Relaxed crystal structures

Sc3InN4 (P63/mmc), relaxed in r2SCAN:
{"group": "P6_3/mmc", "cell": {"a": 3.205, "c": 21.082}, "sites": [["Sc", "2c", "1/3", "2/3", 0.25], ["Sc", "4f", "1/3", "2/3", 0.6246], ["In", "2a", 0, 0, 0], ["N", "4e", 0, 0, 0.1856], ["N", "4f", "1/3", "2/3", 0.0652]]}

Sc3InN4 (R-3m), relaxed in r2SCAN:
{"group": "R-3m", "cell": {"a": 3.219, "c": 31.261}, "sites": [["In", "3a", 0, 0, 0], ["Sc", "3b", 0, 0, 0.5], ["Sc", "6c", 0, 0, 0.2495], ["N", "6c", 0, 0, 0.3772], ["N", "6c", 0, 0, 0.1253]]}

Sc3InN4 (P63/mmc), relaxed in r2SCAN:
{"group": "P6_3/mmc", "cell": {"a": 7.465, "c": 4.544}, "sites": [["Sc", "6h", 0.8331, 0.6662, 0.25], ["In", "2c", "1/3", "2/3", 0.25], ["N", "2d", "1/3", "2/3", 0.75], ["N", "6h", 0.1621, 0.3242, 0.25]]}

Sc3InN4 (P-3m1), relaxed in r2SCAN:
{"group": "P-3m1", "cell": {"a": 3.208, "c": 94.332}, "sites": [["In", "1a", 0, 0, 0], ["N", "2d", "1/3", "2/3", 0.0144], ["In", "2d", "2/3", "1/3", 0.0289], ["N", "2c", 0, 0, 0.0433], ["In", "2d", "1/3", "2/3", 0.0577], ["N", "2d", "2/3", "1/3", 0.0722], ["In", "2c", 0, 0, 0.0866], ["N", "2d", "1/3", "2/3", 0.1011], ["In", "2d", "2/3", "1/3", 0.1155], ["N", "2c", 0, 0, 0.13], ["Sc", "2d", "1/3", "2/3", 0.1433], ["N", "2d", "2/3", "1/3", 0.1571], ["Sc", "2c", 0, 0, 0.1708], ["N", "2d", "1/3", "2/3", 0.1845], ["Sc", "2d", "2/3", "1/3", 0.1982], ["N", "2c", 0, 0, 0.2119], ["Sc", "2d", "1/3", "2/3", 0.2256], ["N", "2d", "2/3", "1/3", 0.2393], ["Sc", "2c", 0, 0, 0.2531], ["N", "2d", "1/3", "2/3", 0.2668], ["Sc", "2d", "2/3", "1/3", 0.2805], ["N", "2c", 0, 0, 0.2942], ["Sc", "2d", "1/3", "2/3", 0.3079], ["N", "2d", "2/3", "1/3", 0.3216], ["Sc", "2c", 0, 0, 0.3354], ["N", "2d", "1/3", "2/3", 0.3491], ["Sc", "2d", "2/3", "1/3", 0.3628], ["N", "2c", 0, 0, 0.3765], ["Sc", "2d", "1/3", "2/3", 0.3902], ["N", "2d", "2/3", "1/3", 0.404], ["Sc", "2c", 0, 0, 0.4177], ["N", "2d", "1/3", "2/3", 0.4314], ["Sc", "2d", "2/3", "1/3", 0.4451], ["N", "2c", 0, 0, 0.4588], ["Sc", "2d", "1/3", "2/3", 0.4726], ["N", "2d", "2/3", "1/3", 0.4863], ["Sc", "1b", 0, 0, 0.5]]}

Sc3InN4 (Amm2), relaxed in r2SCAN:
{"group": "Amm2", "cell": {"a": 3.225, "b": 3.21, "c": 77.912}, "sites": [["Sc", "2a", 0, 0, 0], ["N", "2b", 0.5, 0, 0.5026], ["N", "2a", 0, 0, 0.0307], ["Sc", "2b", 0.5, 0, 0.5297], ["Sc", "2a", 0, 0, 0.0585], ["N", "2b", 0.5, 0, 0.5595], ["N", "2a", 0, 0, 0.0882], ["Sc", "2b", 0.5, 0, 0.5874], ["Sc", "2a", 0, 0, 0.1161], ["N", "2b", 0.5, 0, 0.6169], ["N", "2a", 0, 0, 0.1456], ["Sc", "2b", 0.5, 0, 0.6448], ["Sc", "2a", 0, 0, 0.1736], ["N", "2b", 0.5, 0, 0.6743], ["N", "2a", 0, 0, 0.2031], ["Sc", "2b", 0.5, 0, 0.7023], ["Sc", "2a", 0, 0, 0.231], ["N", "2b", 0.5, 0, 0.7318], ["N", "2a", 0, 0, 0.2605], ["Sc", "2b", 0.5, 0, 0.7597], ["Sc", "2a", 0, 0, 0.2884], ["N", "2b", 0.5, 0, 0.7894], ["N", "2a", 0, 0, 0.3175], ["Sc", "2b", 0.5, 0, 0.8169], ["In", "2a", 0, 0, 0.3482], ["N", "2b", 0.5, 0, 0.366], ["In", "2b", 0.5, 0, 0.884], ["N", "2a", 0, 0, 0.9015], ["In", "2a", 0, 0, 0.4195], ["N", "2b", 0.5, 0, 0.4369], ["In", "2b", 0.5, 0, 0.955], ["N", "2a", 0, 0, 0.9721]]}

Sc3InN4 (P4/nmm), relaxed in r2SCAN:
{"group": "P4/nmm", "origin": 2, "cell": {"a": 3.205, "c": 91.06}, "sites": [["In", "2c", 0.25, 0.25, 0.0131], ["N", "2c", 0.25, 0.25, 0.9869], ["In", "2c", 0.25, 0.25, 0.9607], ["N", "2c", 0.25, 0.25, 0.0393], ["In", "2c", 0.25, 0.25, 0.0655], ["N", "2c", 0.25, 0.25, 0.9345], ["In", "2c", 0.25, 0.25, 0.9082], ["N", "2c", 0.25, 0.25, 0.0918], ["In", "2c", 0.25, 0.25, 0.1179], ["N", "2c", 0.25, 0.25, 0.8821], ["Sc", "2c", 0.25, 0.25, 0.8567], ["N", "2c", 0.25, 0.25, 0.1437], ["Sc", "2c", 0.25, 0.25, 0.168], ["N", "2c", 0.25, 0.25, 0.8321], ["Sc", "2c", 0.25, 0.25, 0.8075], ["N", "2c", 0.25, 0.25, 0.1926], ["Sc", "2c", 0.25, 0.25, 0.2171], ["N", "2c", 0.25, 0.25, 0.7829], ["Sc", "2c", 0.25, 0.25, 0.7583], ["N", "2c", 0.25, 0.25, 0.2417], ["Sc", "2c", 0.25, 0.25, 0.2663], ["N", "2c", 0.25, 0.25, 0.7337], ["Sc", "2c", 0.25, 0.25, 0.7091], ["N", "2c", 0.25, 0.25, 0.2909], ["Sc", "2c", 0.25, 0.25, 0.3155], ["N", "2c", 0.25, 0.25, 0.6845], ["Sc", "2c", 0.25, 0.25, 0.6599], ["N", "2c", 0.25, 0.25, 0.3401], ["Sc", "2c", 0.25, 0.25, 0.3647], ["N", "2c", 0.25, 0.25, 0.6353], ["Sc", "2c", 0.25, 0.25, 0.6107], ["N", "2c", 0.25, 0.25, 0.3893], ["Sc", "2c", 0.25, 0.25, 0.4139], ["N", "2c", 0.25, 0.25, 0.5861], ["Sc", "2c", 0.25, 0.25, 0.5615], ["N", "2c", 0.25, 0.25, 0.4385], ["Sc", "2c", 0.25, 0.25, 0.4631], ["N", "2c", 0.25, 0.25, 0.5369], ["Sc", "2c", 0.25, 0.25, 0.5123], ["N", "2c", 0.25, 0.25, 0.4877]]}

Sc3InN4 (P4mm), relaxed in r2SCAN:
{"group": "P4mm", "cell": {"a": 3.18, "c": 113.327}, "sites": [["Sc", "1a", 0, 0, 0], ["N", "1b", 0.5, 0.5, 0], ["N", "1a", 0, 0, 0.0194], ["Sc", "1b", 0.5, 0.5, 0.0195], ["Sc", "1a", 0, 0, 0.0393], ["N", "1b", 0.5, 0.5, 0.0393], ["N", "1a", 0, 0, 0.0592], ["Sc", "1b", 0.5, 0.5, 0.0592], ["Sc", "1a", 0, 0, 0.079], ["N", "1b", 0.5, 0.5, 0.079], ["N", "1a", 0, 0, 0.0989], ["Sc", "1b", 0.5, 0.5, 0.0989], ["Sc", "1a", 0, 0, 0.1187], ["N", "1b", 0.5, 0.5, 0.1187], ["N", "1a", 0, 0, 0.1386], ["Sc", "1b", 0.5, 0.5, 0.1386], ["Sc", "1a", 0, 0, 0.1584], ["N", "1b", 0.5, 0.5, 0.1584], ["N", "1a", 0, 0, 0.1783], ["Sc", "1b", 0.5, 0.5, 0.1783], ["Sc", "1a", 0, 0, 0.1981], ["N", "1b", 0.5, 0.5, 0.1981], ["N", "1a", 0, 0, 0.218], ["Sc", "1b", 0.5, 0.5, 0.218], ["Sc", "1a", 0, 0, 0.2378], ["N", "1b", 0.5, 0.5, 0.2378], ["N", "1a", 0, 0, 0.2577], ["Sc", "1b", 0.5, 0.5, 0.2577], ["Sc", "1a", 0, 0, 0.2775], ["N", "1b", 0.5, 0.5, 0.2775], ["N", "1a", 0, 0, 0.2974], ["Sc", "1b", 0.5, 0.5, 0.2973], ["Sc", "1a", 0, 0, 0.3172], ["N", "1b", 0.5, 0.5, 0.3172], ["N", "1a", 0, 0, 0.3371], ["Sc", "1b", 0.5, 0.5, 0.337], ["Sc", "1a", 0, 0, 0.3569], ["N", "1b", 0.5, 0.5, 0.3569], ["N", "1a", 0, 0, 0.3768], ["Sc", "1b", 0.5, 0.5, 0.3767], ["Sc", "1a", 0, 0, 0.3966], ["N", "1b", 0.5, 0.5, 0.3966], ["N", "1a", 0, 0, 0.4165], ["Sc", "1b", 0.5, 0.5, 0.4164], ["Sc", "1a", 0, 0, 0.4362], ["N", "1b", 0.5, 0.5, 0.4364], ["N", "1a", 0, 0, 0.4562], ["Sc", "1b", 0.5, 0.5, 0.4561], ["Sc", "1a", 0, 0, 0.4759], ["N", "1b", 0.5, 0.5, 0.4761], ["N", "1a", 0, 0, 0.4959], ["Sc", "1b", 0.5, 0.5, 0.4957], ["Sc", "1a", 0, 0, 0.5155], ["N", "1b", 0.5, 0.5, 0.5158], ["N", "1a", 0, 0, 0.5357], ["Sc", "1b", 0.5, 0.5, 0.5353], ["Sc", "1a", 0, 0, 0.5551], ["N", "1b", 0.5, 0.5, 0.5556], ["N", "1a", 0, 0, 0.575], ["Sc", "1b", 0.5, 0.5, 0.5747], ["In", "1a", 0, 0, 0.5968], ["In", "1b", 0.5, 0.5, 0.6216], ["In", "1a", 0, 0, 0.6446], ["In", "1b", 0.5, 0.5, 0.6668], ["In", "1a", 0, 0, 0.6895], ["In", "1b", 0.5, 0.5, 0.7125], ["In", "1a", 0, 0, 0.7354], ["In", "1b", 0.5, 0.5, 0.758], ["In", "1a", 0, 0, 0.7804], ["In", "1b", 0.5, 0.5, 0.8026], ["N", "1a", 0, 0, 0.8345], ["N", "1a", 0, 0, 0.8441], ["N", "1b", 0.5, 0.5, 0.8679], ["N", "1b", 0.5, 0.5, 0.8776], ["N", "1a", 0, 0, 0.9014], ["N", "1a", 0, 0, 0.9111], ["N", "1b", 0.5, 0.5, 0.9349], ["N", "1b", 0.5, 0.5, 0.9445], ["N", "1a", 0, 0, 0.9685], ["N", "1a", 0, 0, 0.9782]]}

Sc3InN4 (P4/nmm), relaxed in r2SCAN:
{"group": "P4/nmm", "origin": 2, "cell": {"a": 3.206, "c": 54.633}, "sites": [["Sc", "2c", 0.25, 0.25, 0.0205], ["Sc", "2c", 0.25, 0.25, 0.1025], ["Sc", "2c", 0.25, 0.25, 0.1845], ["Sc", "2c", 0.25, 0.25, 0.2664], ["Sc", "2c", 0.25, 0.25, 0.3485], ["Sc", "2c", 0.25, 0.25, 0.6926], ["Sc", "2c", 0.25, 0.25, 0.7746], ["Sc", "2c", 0.25, 0.25, 0.8565], ["Sc", "2c", 0.25, 0.25, 0.9385], ["In", "2c", 0.25, 0.25, 0.4344], ["In", "2c", 0.25, 0.25, 0.5218], ["In", "2c", 0.25, 0.25, 0.6091], ["N", "2c", 0.25, 0.25, 0.0615], ["N", "2c", 0.25, 0.25, 0.1435], ["N", "2c", 0.25, 0.25, 0.2255], ["N", "2c", 0.25, 0.25, 0.3075], ["N", "2c", 0.25, 0.25, 0.3908], ["N", "2c", 0.25, 0.25, 0.4782], ["N", "2c", 0.25, 0.25, 0.5656], ["N", "2c", 0.25, 0.25, 0.6522], ["N", "2c", 0.25, 0.25, 0.7336], ["N", "2c", 0.25, 0.25, 0.8155], ["N", "2c", 0.25, 0.25, 0.8975], ["N", "2c", 0.25, 0.25, 0.9795]]}
